Relaxed point defects in BaScCuSe3 (Cmcm)

Each is one defect in a periodic cell, named by the atoms that it adds and removes. Nearby atoms may have rearranged, and its site needn't be the most stable one. Unless it was free, the lattice is the bulk crystal's, which may come from another functional.

Sc in place of one Se atom (Ba10Cu10Sc11Se29, charge +1, atomic moments summing to 1.3 μB), loosely relaxed in r2SCAN:
60
Lattice="0 0 10.2464 -10.1515 -6.9638 0 10.1516 -6.9638 0" pbc="T T T"
Sc -5.998 -7.028 0.017
Sc 6.006 -7.033 0.018
Sc -2.006 -6.982 0.061
Sc 2.012 -6.985 0.06
Se 2.17 -12.251 0.458
Se -2.167 -12.248 0.46
Se -3.983 -5.229 0.632
Se 0.003 -5.22 0.635
Se 3.987 -5.229 0.628
Ba 0.007 -10.539 1.72
Ba -4.09 -10.413 2.575
Ba 4.088 -10.414 2.584
Se -6.097 -7.786 2.626
Se 6.091 -7.794 2.62
Cu -8.137 -6.378 2.635
Cu 8.13 -6.388 2.625
Ba -2.015 -3.385 2.614
Ba 2.019 -3.383 2.613
Se 0 -0.801 2.582
Cu -3.933 -6.561 2.658
Cu 3.927 -6.563 2.652
Cu 0.001 -6.526 2.664
Se -1.906 -8.038 2.753
Se 1.904 -8.041 2.755
Se 1.822 -11.8 4.546
Se -1.866 -11.83 4.554
Se -4.074 -5.124 4.609
Se 0.004 -5.115 4.628
Se 4.073 -5.126 4.605
Sc -0.033 -9.428 4.655
Sc -0.002 -13.785 5.127
Sc -5.995 -6.998 5.2
Sc 6.021 -6.977 5.191
Sc 2.083 -6.854 5.222
Sc -2.075 -6.847 5.223
Se -4.082 -8.755 5.723
Se 4.102 -8.746 5.715
Se -2.016 -1.69 5.66
Se 2.026 -1.684 5.659
Cu 0.004 -7.848 6.958
Se 0.003 -12.997 7.723
Ba -2.093 -10.492 7.743
Ba 2.101 -10.483 7.72
Cu -8.107 -7.399 7.726
Cu 8.113 -7.401 7.725
Se -6.059 -6.057 7.719
Se 6.064 -6.06 7.72
Ba 4.031 -3.552 7.698
Ba -4.035 -3.546 7.702
Ba 0.008 -3.509 7.65
Cu -4.038 -7.431 7.755
Cu 4.042 -7.432 7.751
Se -1.965 -6.13 7.762
Se 1.97 -6.131 7.76
Se 0.002 -8.668 9.46
Se -2.035 -1.837 9.72
Se 2.043 -1.837 9.72
Se -4.039 -8.81 9.765
Se 4.036 -8.812 9.763
Sc 0.009 -0.108 10.204

Sc in place of one Se atom (Ba10Cu10Sc11Se29, charge +3), loosely relaxed in r2SCAN:
60
Lattice="0 0 10.2464 -10.1515 -6.9638 0 10.1516 -6.9638 0" pbc="T T T"
Sc -5.993 -7.023 0.013
Sc -1.987 -6.967 0.047
Sc 1.99 -6.975 0.046
Sc 5.998 -7.033 0.02
Se -2.185 -12.254 0.468
Se 2.185 -12.246 0.466
Se -3.953 -5.24 0.624
Se 0.002 -5.218 0.637
Se 3.956 -5.244 0.613
Ba 0.002 -10.572 1.634
Ba -4.124 -10.404 2.551
Ba 4.105 -10.41 2.569
Se 6.098 -7.764 2.638
Se -6.112 -7.739 2.649
Cu 3.954 -6.542 2.648
Ba -1.996 -3.334 2.588
Ba 1.998 -3.332 2.591
Se -0.004 -0.734 2.598
Cu -3.954 -6.546 2.657
Cu -0.001 -6.509 2.668
Cu -8.148 -6.321 2.675
Cu 8.121 -6.342 2.666
Se -1.876 -8.045 2.816
Se 1.873 -8.047 2.808
Se -1.81 -11.686 4.54
Se 1.727 -11.623 4.53
Sc -0.04 -9.495 4.601
Se -4.065 -5.11 4.614
Se 0.006 -5.111 4.638
Se 4.067 -5.107 4.604
Sc -0.01 -13.747 5.134
Sc -5.925 -7.083 5.229
Sc 5.98 -7.032 5.217
Sc 2.148 -6.774 5.205
Sc -2.118 -6.746 5.211
Se -2.021 -1.651 5.647
Se 2.035 -1.646 5.647
Se -4.003 -8.772 5.736
Se 4.049 -8.752 5.724
Cu -0.001 -7.835 6.883
Ba -0.003 -3.485 7.649
Se 0.007 -12.994 7.725
Cu -8.103 -7.392 7.726
Cu 8.113 -7.393 7.722
Se -1.928 -6.162 7.738
Se 1.931 -6.17 7.732
Se -6.031 -6.069 7.702
Se 6.04 -6.071 7.71
Ba 4.006 -3.557 7.728
Ba -3.989 -3.546 7.728
Ba -2.115 -10.545 7.809
Ba 2.119 -10.53 7.776
Cu -4.026 -7.446 7.761
Cu 4.028 -7.447 7.76
Se 0.001 -8.674 9.409
Se -2.033 -1.832 9.718
Se 2.044 -1.83 9.719
Se -4.028 -8.796 9.79
Se 4.029 -8.805 9.787
Sc 0.007 -0.127 10.198

Sc in place of one Se atom (Ba10Cu10Sc11Se29, charge +5), loosely relaxed in r2SCAN:
60
Lattice="0 0 10.2464 -10.1515 -6.9638 0 10.1516 -6.9638 0" pbc="T T T"
Se -4.174 -5.174 0.503
Se 4.178 -5.166 0.502
Se 0.002 -5.121 0.497
Se -1.801 -12.317 0.674
Se 1.796 -12.341 0.689
Cu 7.555 -6.534 2.547
Sc -0.019 -12.671 2.563
Ba -3.93 -10.407 2.56
Ba 3.939 -10.434 2.558
Ba 0.021 -9.631 2.559
Se -5.983 -8.09 2.558
Se 5.974 -8.109 2.562
Se -2.137 -7.604 2.558
Se 2.159 -7.585 2.562
Cu -7.605 -6.556 2.592
Cu -4.274 -6.406 2.559
Cu 0.003 -6.37 2.559
Cu 4.319 -6.381 2.561
Ba -2.099 -3.63 2.556
Ba 2.108 -3.633 2.564
Se -1.814 -12.334 4.443
Se 1.779 -12.306 4.45
Se -4.173 -5.169 4.612
Se 4.177 -5.169 4.621
Se 0 -5.12 4.622
Sc -5.957 -7.104 5.154
Sc 5.955 -7.112 5.16
Sc -2.022 -6.906 5.161
Sc 2.021 -6.914 5.168
Sc -0.009 -0.258 5.465
Se -2.038 -1.881 5.636
Se 2.032 -1.868 5.625
Se -3.992 -8.805 5.655
Se 3.989 -8.814 5.657
Se 0.001 -8.734 5.669
Se -0.004 -13.011 7.686
Ba -2.028 -10.438 7.676
Ba 2.026 -10.439 7.688
Cu -8.149 -7.53 7.684
Cu -4.091 -7.482 7.684
Cu 4.084 -7.487 7.682
Cu 8.138 -7.53 7.685
Cu 0.001 -7.392 7.683
Se -6.151 -6.152 7.681
Se 6.143 -6.153 7.687
Se -2.069 -6.082 7.681
Se 2.068 -6.079 7.685
Ba 0.004 -3.661 7.682
Ba -4.117 -3.601 7.686
Ba 4.107 -3.599 7.679
Se -3.993 -8.811 9.708
Se 3.989 -8.809 9.712
Se 0.001 -8.735 9.696
Se -2.033 -1.874 9.739
Se 2.038 -1.879 9.732
Sc 0.006 -0.263 9.906
Sc -5.959 -7.11 10.21
Sc 5.956 -7.108 10.212
Sc -2.02 -6.913 10.203
Sc 2.024 -6.908 10.201

Sc in place of one Se atom (Ba10Cu10Sc11Se29, charge -1), loosely relaxed in r2SCAN:
60
Lattice="0 0 10.2464 -10.1515 -6.9638 0 10.1516 -6.9638 0" pbc="T T T"
Sc -6.085 -6.904 0.044
Sc 6.083 -6.914 0.039
Sc -2.036 -6.902 0.053
Sc 2.039 -6.895 0.054
Se -2.044 -12.068 0.594
Se 2.073 -12.036 0.551
Se -4.073 -5.132 0.598
Se 4.076 -5.129 0.6
Se 0 -4.96 0.629
Sc -0.022 -1.959 1.245
Cu -8.815 -6.694 2.405
Cu 8.938 -6.695 2.42
Se 6.167 -7.859 2.545
Ba -4.088 -10.372 2.585
Ba 0.019 -10.362 2.586
Ba 4.058 -10.376 2.59
Se -6.203 -7.852 2.55
Se -2.038 -7.802 2.601
Se 2.023 -7.807 2.598
Cu -4.164 -6.531 2.6
Cu 4.131 -6.539 2.603
Cu -0.004 -6.439 2.56
Ba 2.161 -3.569 2.841
Ba -2.165 -3.571 2.857
Se -2.011 -12.226 4.416
Se 2.016 -12.217 4.436
Se -4.125 -5.217 4.658
Se 0.002 -5.208 4.663
Se 4.12 -5.211 4.651
Sc -0.008 -0.047 4.958
Sc -6.129 -6.983 5.108
Sc 6.12 -6.998 5.083
Sc -2.047 -6.99 5.187
Sc 2.037 -6.992 5.184
Se -4.078 -8.786 5.703
Se 0.001 -8.771 5.717
Se 4.069 -8.789 5.691
Se -2.019 -1.827 5.685
Se 2.014 -1.822 5.676
Se 0.005 -12.919 7.46
Ba -0.001 -3.535 7.621
Ba -2.018 -10.425 7.728
Ba 2.03 -10.427 7.731
Cu -8.182 -7.367 7.65
Cu -4.095 -7.406 7.702
Cu -0.003 -7.387 7.722
Cu 4.089 -7.404 7.685
Cu 8.187 -7.359 7.659
Se -6.13 -6.057 7.694
Se 6.121 -6.051 7.678
Se -2.054 -6.045 7.729
Se 2.046 -6.044 7.727
Ba -4.08 -3.5 7.732
Ba 4.069 -3.497 7.75
Se -4.065 -8.718 9.739
Se 4.064 -8.709 9.729
Se -2.004 -1.789 9.674
Se 1.984 -1.773 9.691
Se 0.001 -8.682 9.764
Sc 0.008 -13.59 10.008

Sc in place of one Se atom (Ba10Cu10Sc11Se29, charge +2, atomic moments summing to 0.7 μB), relaxed in r2SCAN:
60
Lattice="0 0 10.2464 -10.1515 -6.9638 0 10.1516 -6.9638 0" pbc="T T T"
Sc -5.998 -7.025 0.018
Sc 6.009 -7.029 0.021
Sc -2.001 -6.971 0.059
Sc 2.007 -6.974 0.057
Se -2.162 -12.245 0.471
Se 2.169 -12.248 0.468
Se -3.976 -5.229 0.624
Se 0.002 -5.214 0.623
Se 3.982 -5.228 0.613
Ba -0.002 -10.492 1.671
Ba -4.089 -10.405 2.559
Ba 4.094 -10.408 2.57
Se -6.095 -7.765 2.637
Se 6.09 -7.775 2.63
Cu -3.919 -6.56 2.648
Cu 3.922 -6.556 2.64
Cu -8.147 -6.372 2.642
Cu 8.136 -6.383 2.631
Ba -2.018 -3.363 2.589
Ba 2.018 -3.365 2.589
Se 0 -0.788 2.592
Cu 0.001 -6.517 2.652
Se -1.897 -8.032 2.781
Se 1.903 -8.029 2.77
Se 1.796 -11.77 4.547
Se -1.86 -11.815 4.558
Se -4.06 -5.121 4.606
Se 0.004 -5.098 4.616
Se 4.06 -5.12 4.599
Sc -0.046 -9.661 4.739
Sc -0.005 -13.803 5.141
Sc -5.958 -7.043 5.214
Sc 5.994 -7.01 5.205
Sc -2.076 -6.79 5.192
Sc 2.092 -6.806 5.187
Se -4.022 -8.764 5.727
Se 4.048 -8.75 5.714
Se -2.03 -1.688 5.658
Se 2.04 -1.682 5.659
Cu 0 -7.804 6.909
Se 0.003 -13.003 7.724
Cu -8.105 -7.399 7.724
Cu 8.111 -7.402 7.723
Se 1.951 -6.153 7.734
Se -6.048 -6.067 7.708
Se -1.949 -6.149 7.739
Se 6.054 -6.07 7.713
Ba -4.021 -3.551 7.718
Ba 4.031 -3.558 7.714
Ba -0.002 -3.505 7.661
Ba -2.099 -10.525 7.812
Ba 2.104 -10.514 7.787
Cu -4.039 -7.44 7.755
Cu 4.04 -7.441 7.751
Se 0.001 -8.654 9.426
Se -2.038 -1.834 9.719
Se 2.046 -1.83 9.719
Se -4.034 -8.802 9.774
Se 4.036 -8.805 9.772
Sc 0.006 -0.111 10.207

Sc in place of one Se atom (Ba10Cu10Sc11Se29, charge +4, atomic moments summing to 0.5 μB), relaxed in r2SCAN:
60
Lattice="0 0 10.2464 -10.1515 -6.9638 0 10.1516 -6.9638 0" pbc="T T T"
Se -4.161 -5.16 0.502
Se 4.165 -5.158 0.507
Se 0 -5.114 0.501
Se -1.821 -12.319 0.665
Se 1.817 -12.335 0.675
Sc -0.014 -12.762 2.564
Ba -3.934 -10.424 2.564
Ba 3.931 -10.443 2.557
Ba 0.013 -9.684 2.559
Se -5.944 -8.078 2.556
Se 5.943 -8.093 2.564
Se -2.122 -7.623 2.559
Se 2.138 -7.615 2.56
Cu -7.576 -6.548 2.584
Cu 7.536 -6.523 2.553
Cu -4.228 -6.389 2.556
Cu 0.004 -6.366 2.56
Cu 4.263 -6.38 2.563
Ba -2.073 -3.555 2.561
Ba 2.082 -3.56 2.559
Se -1.83 -12.328 4.456
Se 1.805 -12.31 4.459
Se -4.163 -5.158 4.61
Se 4.162 -5.16 4.619
Se 0 -5.114 4.618
Sc -5.973 -7.093 5.145
Sc 5.97 -7.097 5.149
Sc -2.025 -6.903 5.154
Sc 2.024 -6.906 5.157
Sc -0.003 -0.292 5.409
Se -2.055 -1.896 5.644
Se 2.054 -1.894 5.638
Se -3.991 -8.798 5.656
Se 3.987 -8.805 5.659
Se 0 -8.732 5.668
Se -0.002 -13.056 7.684
Ba -2.019 -10.454 7.678
Ba 2.014 -10.454 7.688
Cu -8.151 -7.538 7.68
Cu -4.084 -7.475 7.684
Cu 4.08 -7.479 7.682
Cu 8.149 -7.54 7.686
Cu -0.001 -7.392 7.683
Se 6.146 -6.152 7.687
Se -6.149 -6.147 7.681
Se -2.065 -6.073 7.681
Se 2.063 -6.074 7.685
Ba -4.117 -3.593 7.681
Ba -0.001 -3.647 7.682
Ba 4.117 -3.595 7.685
Se -3.991 -8.802 9.707
Se 3.987 -8.801 9.71
Se -0.003 -8.732 9.698
Se -2.053 -1.896 9.729
Se 2.055 -1.895 9.721
Sc 0.002 -0.292 9.957
Sc -5.973 -7.094 10.219
Sc 5.972 -7.096 10.222
Sc -2.025 -6.905 10.21
Sc 2.025 -6.905 10.212

Sc in place of one Ba atom (Ba9Cu10Sc11Se30, charge +1), loosely relaxed in r2SCAN:
60
Lattice="0 0 10.2464 -10.1515 -6.9638 0 10.1516 -6.9638 0" pbc="T T T"
Sc -1.992 -6.912 0.032
Sc 1.993 -6.911 0.031
Se -4.116 -5.125 0.548
Se 0.002 -5.067 0.532
Se 4.117 -5.122 0.549
Se -1.879 -12.103 0.601
Se 1.89 -12.115 0.607
Cu 7.879 -6.559 2.542
Sc 0.002 -11.974 2.556
Ba -3.898 -10.349 2.56
Ba 3.897 -10.35 2.556
Se -5.99 -7.899 2.557
Se 5.99 -7.9 2.554
Se -1.941 -7.832 2.558
Se 1.941 -7.832 2.557
Cu -7.878 -6.559 2.571
Cu -3.957 -6.482 2.556
Cu 3.956 -6.482 2.556
Cu 0 -6.385 2.557
Ba -2.068 -3.437 2.555
Ba 2.071 -3.434 2.556
Se 0.001 -0.782 2.557
Se -1.889 -12.116 4.503
Se 1.883 -12.1 4.511
Se -4.116 -5.125 4.565
Se 0 -5.069 4.584
Se 4.113 -5.125 4.567
Sc -6.022 -6.962 5.128
Sc 6.02 -6.961 5.123
Sc -1.991 -6.913 5.084
Sc 1.992 -6.915 5.085
Sc -0.001 -0.117 5.268
Se 0.001 -8.696 5.648
Se -4.047 -8.72 5.665
Se 4.053 -8.723 5.661
Se -2.051 -1.792 5.667
Se 2.052 -1.788 5.664
Se -0.001 -12.958 7.682
Ba -1.994 -10.36 7.676
Ba 2 -10.359 7.68
Cu -8.167 -7.418 7.679
Cu -4.129 -7.381 7.683
Cu 0 -7.399 7.682
Cu 4.128 -7.381 7.677
Cu 8.167 -7.419 7.68
Se -6.156 -6.011 7.68
Se -2.062 -6.042 7.681
Se 2.06 -6.041 7.681
Se 6.155 -6.011 7.678
Ba 0.014 -3.572 7.681
Ba -4.093 -3.523 7.68
Ba 4.075 -3.523 7.679
Se -4.05 -8.724 9.699
Se -0.002 -8.697 9.715
Se 4.048 -8.721 9.697
Se -2.051 -1.788 9.695
Se 2.051 -1.789 9.695
Sc 0.004 -0.12 10.094
Sc -6.021 -6.962 10.234
Sc 6.021 -6.962 10.23

Sc in place of one Cu atom (Ba20Cu19Sc21Se60, charge +2), relaxed in r2SCAN:
120
Lattice="0 -13.9276 0 -10.1515 -6.9638 10.2464 -10.1515 -6.9638 -10.2464" pbc="T T T"
Se -10.151 -12.101 -9.694
Cu -12.217 -20.408 -7.669
Ba -10.152 -17.537 -7.683
Se -12.335 -14.879 -7.691
Se -7.97 -14.882 -7.689
Sc -10.152 -13.64 -7.692
Ba -12.228 -10.282 -7.684
Ba -8.076 -10.281 -7.684
Se -10.156 -7.82 -7.68
Cu -8.093 -6.497 -7.678
Se -14.229 -12.1 -5.664
Se -10.151 -12.108 -5.682
Se -6.072 -12.103 -5.662
Se -12.198 -19.086 -5.643
Se -8.105 -19.093 -5.65
Sc -14.229 -20.885 -5.108
Sc -10.153 -20.886 -5.102
Sc -6.074 -6.959 -5.109
Sc -12.338 -13.939 -5.008
Sc -7.963 -13.942 -5.007
Se -10.152 -15.654 -4.686
Se -14.247 -15.733 -4.584
Se -6.056 -15.737 -4.585
Se -12.184 -8.754 -4.583
Se -8.121 -8.752 -4.581
Cu -16.245 -21.357 -2.572
Cu -12.193 -21.34 -2.56
Se -14.219 -19.977 -2.556
Se -10.157 -19.979 -2.558
Ba -12.179 -17.443 -2.57
Ba -8.126 -17.446 -2.573
Cu -14.211 -14.386 -2.571
Cu -10.148 -14.397 -2.626
Cu -6.089 -14.396 -2.572
Se -16.243 -13.016 -2.566
Se -12.177 -13.007 -2.556
Se -8.121 -13.009 -2.556
Se -4.064 -13.016 -2.565
Ba -14.216 -10.471 -2.574
Ba -6.087 -10.468 -2.574
Cu -8.129 -7.413 -2.553
Cu -4.057 -7.421 -2.57
Se -6.091 -6.052 -2.558
Ba -16.243 -17.43 -2.544
Ba -10.151 -10.439 -2.534
Ba -4.061 -3.508 -2.546
Se -10.151 -15.709 -0.582
Se -16.209 -22.695 -0.546
Se -18.272 -15.72 -0.531
Se -14.203 -15.715 -0.55
Se -6.099 -15.719 -0.549
Se -12.18 -8.751 -0.54
Se -8.122 -8.752 -0.537
Se -4.093 -8.766 -0.547
Se -2.03 -1.793 -0.534
Sc -18.112 -20.897 -0.126
Sc -2.19 -6.971 -0.127
Sc -14.164 -20.869 0.008
Sc -10.152 -20.881 0.007
Sc -16.226 -13.917 -0.012
Sc -12.172 -13.928 0.016
Sc -8.13 -13.929 0.017
Sc -4.076 -13.923 -0.012
Sc -6.138 -6.939 0.006
Se -18.258 -26.055 0.535
Se -16.223 -19.058 0.535
Se -12.178 -19.074 0.543
Se -8.126 -19.069 0.535
Se -14.188 -12.122 0.515
Se -10.151 -12.127 0.529
Se -6.115 -12.124 0.516
Se -2.046 -12.126 0.535
Se -4.078 -5.128 0.528
Cu -10.152 -13.456 2.548
Cu -14.163 -13.425 2.548
Cu -6.145 -13.429 2.548
Cu -4.148 -6.429 2.549
Ba -16.179 -24.419 2.562
Se -14.198 -21.794 2.563
Cu -16.155 -20.367 2.555
Cu -12.18 -20.419 2.563
Ba -10.153 -17.375 2.559
Ba -14.193 -17.349 2.559
Ba -6.109 -17.349 2.557
Se -16.199 -14.788 2.562
Se -12.17 -14.831 2.559
Se -8.136 -14.834 2.558
Se -4.103 -14.785 2.564
Ba -4.125 -10.49 2.56
Ba -12.168 -10.401 2.559
Ba -8.133 -10.4 2.56
Se -10.152 -7.854 2.565
Se -6.108 -7.858 2.561
Cu -8.135 -6.479 2.551
Se -12.178 -19.076 4.583
Se -8.125 -19.074 4.581
Se -14.187 -12.13 4.597
Se -10.15 -12.135 4.583
Se -6.116 -12.133 4.597
Sc -14.164 -20.873 5.119
Sc -10.151 -20.875 5.122
Sc -12.17 -13.928 5.1
Sc -8.132 -13.935 5.101
Sc -6.138 -6.943 5.117
Se -14.201 -15.719 5.667
Se -10.153 -15.712 5.699
Se -6.102 -15.722 5.666
Se -12.179 -8.749 5.669
Se -8.124 -8.745 5.671
Cu -12.188 -21.343 7.694
Se -10.157 -19.977 7.689
Ba -12.179 -17.444 7.705
Ba -8.128 -17.445 7.706
Cu -10.149 -14.39 7.732
Se -12.177 -13.004 7.67
Se -8.123 -13.005 7.67
Ba -10.15 -10.435 7.665
Cu -8.13 -7.411 7.7
Se -10.151 -15.644 9.801
Sc -10.153 -20.888 10.234

One Cu vacancy (Ba20Cu19Sc20Se60, charge -1), relaxed in r2SCAN:
119
Lattice="0 -13.9276 0 -10.1515 -6.9638 10.2464 -10.1515 -6.9638 -10.2464" pbc="T T T"
Sc -10.15 -6.968 -10.237
Se -10.149 -12.138 -9.737
Cu -12.163 -20.443 -7.699
Ba -10.153 -17.312 -7.685
Se -12.18 -14.789 -7.68
Se -8.125 -14.793 -7.683
Ba -12.15 -10.505 -7.685
Ba -8.148 -10.505 -7.686
Se -10.148 -7.903 -7.686
Cu -8.131 -6.51 -7.695
Se -12.177 -19.102 -5.677
Se -8.126 -19.099 -5.675
Se -14.229 -12.13 -5.654
Se -6.071 -12.133 -5.653
Se -10.15 -12.14 -5.629
Sc -12.151 -13.912 -5.153
Sc -8.152 -13.918 -5.157
Sc -14.203 -20.898 -5.131
Sc -10.151 -6.973 -5.136
Sc -6.1 -6.969 -5.132
Se -14.217 -15.735 -4.581
Se -10.153 -15.732 -4.574
Se -6.086 -15.739 -4.583
Se -12.185 -8.763 -4.585
Se -8.116 -8.762 -4.586
Cu -16.227 -21.368 -2.58
Cu -12.165 -21.373 -2.551
Se -14.201 -19.998 -2.566
Se -10.151 -19.987 -2.568
Ba -16.238 -17.459 -2.555
Ba -12.19 -17.44 -2.568
Ba -8.114 -17.439 -2.569
Cu -14.225 -14.395 -2.569
Cu -6.074 -14.405 -2.572
Se -16.249 -13.025 -2.558
Se -12.189 -13.039 -2.552
Se -8.109 -13.043 -2.555
Se -4.048 -13.034 -2.556
Ba -14.212 -10.493 -2.558
Ba -10.149 -10.523 -2.617
Ba -6.086 -10.494 -2.556
Cu -8.127 -7.429 -2.562
Cu -4.073 -7.43 -2.577
Se -6.097 -6.061 -2.568
Ba -4.061 -3.53 -2.555
Cu -10.15 -14.396 -2.543
Se -16.239 -22.699 -0.549
Se -18.266 -15.726 -0.536
Se -14.216 -15.733 -0.54
Se -10.152 -15.739 -0.532
Se -6.087 -15.735 -0.539
Se -12.175 -8.783 -0.54
Se -8.123 -8.776 -0.548
Se -4.063 -8.768 -0.55
Se -2.032 -1.806 -0.528
Sc -18.304 -20.883 0.036
Sc -14.218 -20.913 -0.004
Sc -16.248 -13.931 0.009
Sc -12.189 -13.936 -0.002
Sc -8.115 -13.933 -0.004
Sc -4.054 -13.94 0.009
Sc -10.15 -6.979 -0.008
Sc -6.084 -6.977 -0.006
Sc -1.999 -6.951 0.04
Se -18.278 -26.056 0.544
Se -16.226 -19.103 0.542
Se -12.18 -19.104 0.533
Se -8.125 -19.098 0.529
Se -14.218 -12.137 0.548
Se -10.151 -12.136 0.532
Se -6.084 -12.14 0.55
Se -2.026 -12.132 0.543
Se -4.077 -5.17 0.542
Cu -12.164 -20.442 2.549
Cu -10.154 -13.469 2.546
Cu -8.135 -6.499 2.548
Ba -16.259 -24.298 2.558
Se -14.194 -21.803 2.563
Cu -16.237 -20.447 2.578
Ba -14.224 -17.387 2.556
Ba -10.151 -17.379 2.56
Ba -6.083 -17.385 2.557
Se -16.259 -14.857 2.562
Se -4.042 -14.859 2.563
Se -12.19 -14.838 2.565
Se -8.118 -14.84 2.562
Cu -14.235 -13.47 2.576
Cu -6.074 -13.479 2.577
Ba -12.179 -10.429 2.56
Ba -8.121 -10.429 2.56
Ba -4.043 -10.368 2.557
Se -10.147 -7.888 2.559
Se -6.11 -7.87 2.561
Cu -4.07 -6.514 2.575
Se -12.177 -19.111 4.58
Se -8.125 -19.106 4.583
Se -14.217 -12.133 4.585
Se -10.15 -12.143 4.582
Se -6.084 -12.137 4.585
Sc -14.215 -20.907 5.129
Sc -12.186 -13.93 5.13
Sc -8.118 -13.938 5.129
Sc -10.15 -6.986 5.128
Sc -6.087 -6.976 5.128
Se -14.216 -15.735 5.655
Se -10.154 -15.733 5.666
Se -6.087 -15.738 5.653
Se -12.176 -8.777 5.674
Se -8.124 -8.775 5.674
Cu -12.163 -21.373 7.7
Se -10.152 -19.984 7.686
Ba -12.19 -17.439 7.694
Ba -8.115 -17.44 7.694
Cu -10.15 -14.398 7.695
Se -12.188 -13.039 7.681
Se -8.111 -13.043 7.679
Ba -10.148 -10.522 7.746
Cu -8.13 -7.428 7.689
Se -10.152 -15.741 9.71
